Relaxed structures: InGaAt6

In InGaAt6, every At atom was replaced by Br or I. Each began in the structure of InGaAt6, and the atoms and the lattice relaxed within its symmetry.

InGaAt6 (C2), relaxed in optB88-vdW (CP2K):
{"group": "C2", "cell": {"a": 7.479, "b": 13.004, "c": 7.498, "beta": 108.28}, "sites": [["At", "4c", 0.2344, 0.0054, 0.2504], ["At", "4c", 0.2419, 0.1686, 0.7551], ["At", "4c", 0.2422, 0.3254, 0.2493], ["Ga", "2a", 0, 0.1674, 0], ["In", "2a", 0, 0.834, 0]]}

InGaBr6 (C2), relaxed in rVV10 (our DFT code):
{"group": "C2", "cell": {"a": 6.672, "b": 11.554, "c": 6.586, "beta": 109.09}, "sites": [["Br", "4c", 0.2322, 0.0074, 0.2495], ["Br", "4c", 0.2367, 0.1685, 0.7573], ["Br", "4c", 0.2409, 0.3234, 0.2471], ["Ga", "2a", 0, 0.1672, 0], ["In", "2a", 0, 0.8341, 0]]}

InGaBr6 (C2), relaxed in HSE06+D3(BJ) (our DFT code):
{"group": "C2", "cell": {"a": 6.528, "b": 11.305, "c": 6.532, "beta": 108.98}, "sites": [["Br", "4c", 0.2295, 0.0078, 0.2441], ["Br", "4c", 0.237, 0.1693, 0.7616], ["Br", "4c", 0.2408, 0.3224, 0.2418], ["Ga", "2a", 0, 0.1671, 0], ["In", "2a", 0, 0.834, 0]]}

InGaBr6 (C2), relaxed in optB88-vdW (CP2K):
{"group": "C2", "cell": {"a": 6.673, "b": 11.562, "c": 6.638, "beta": 109.05}, "sites": [["Br", "4c", 0.2308, 0.0076, 0.2462], ["Br", "4c", 0.2368, 0.1692, 0.7594], ["Br", "4c", 0.241, 0.3228, 0.2439], ["Ga", "2a", 0, 0.1669, 0], ["In", "2a", 0, 0.834, 0]]}

InGaI6 (C2), relaxed in rVV10 (our DFT code):
{"group": "C2", "cell": {"a": 7.199, "b": 12.504, "c": 7.154, "beta": 108.72}, "sites": [["Ga", "2a", 0, 0.1678, 0], ["I", "4c", 0.237, 0.0059, 0.2533], ["I", "4c", 0.2407, 0.167, 0.7545], ["I", "4c", 0.2415, 0.3259, 0.2513], ["In", "2a", 0, 0.8344, 0]]}

InGaI6 (C2), relaxed in HSE06+D3(BJ) (our DFT code):
{"group": "C2", "cell": {"a": 7.012, "b": 12.171, "c": 7.02, "beta": 108.83}, "sites": [["Ga", "2a", 0, 0.1674, 0], ["I", "4c", 0.2358, 0.0065, 0.2492], ["I", "4c", 0.2395, 0.1676, 0.7571], ["I", "4c", 0.2414, 0.3252, 0.2472], ["In", "2a", 0, 0.8341, 0]]}

InGaI6 (C2), relaxed in optB88-vdW (CP2K):
{"group": "C2", "cell": {"a": 7.246, "b": 12.572, "c": 7.289, "beta": 108.62}, "sites": [["Ga", "2a", 0, 0.1675, 0], ["I", "4c", 0.2334, 0.0059, 0.2464], ["I", "4c", 0.2398, 0.169, 0.7582], ["I", "4c", 0.2422, 0.3245, 0.2455], ["In", "2a", 0, 0.8339, 0]]}

InGaI6 (C2), held on the lattice of InGaAt6, relaxed in r2SCAN+D3(BJ) (our DFT code):
{"group": "C2", "cell": {"a": 7.358, "b": 12.768, "c": 7.4, "beta": 108.4}, "sites": [["Ga", "2a", 0, 0.1669, 0], ["I", "4c", 0.2159, 0.0066, 0.2355], ["I", "4c", 0.2373, 0.1751, 0.768], ["I", "4c", 0.2431, 0.3179, 0.2343], ["In", "2a", 0, 0.8339, 0]]}

InGaI6 (C2), held on the lattice of InGaAt6, relaxed in rVV10 (our DFT code):
{"group": "C2", "cell": {"a": 7.393, "b": 12.893, "c": 7.321, "beta": 108.42}, "sites": [["Ga", "2a", 0, 0.1669, 0], ["I", "4c", 0.2236, 0.0057, 0.2456], ["I", "4c", 0.2391, 0.1727, 0.7601], ["I", "4c", 0.2431, 0.3208, 0.2445], ["In", "2a", 0, 0.8346, 0]]}

InGaI6 (C2), held on the lattice of InGaAt6, relaxed in HSE06+D3(BJ) (our DFT code):
{"group": "C2", "cell": {"a": 7.191, "b": 12.503, "c": 7.159, "beta": 108.6}, "sites": [["Ga", "2a", 0, 0.1668, 0], ["I", "4c", 0.2239, 0.0066, 0.2431], ["I", "4c", 0.2389, 0.1717, 0.7633], ["I", "4c", 0.2419, 0.3212, 0.2408], ["In", "2a", 0, 0.8344, 0]]}

InGaI6 (C2), held on the lattice of InGaAt6, relaxed in optB88-vdW (CP2K):
{"group": "C2", "cell": {"a": 7.479, "b": 13.005, "c": 7.498, "beta": 108.25}, "sites": [["Ga", "2a", 0, 0.1665, 0], ["I", "4c", 0.2182, 0.0061, 0.238], ["I", "4c", 0.2385, 0.1746, 0.7656], ["I", "4c", 0.2432, 0.3191, 0.2368], ["In", "2a", 0, 0.834, 0]]}
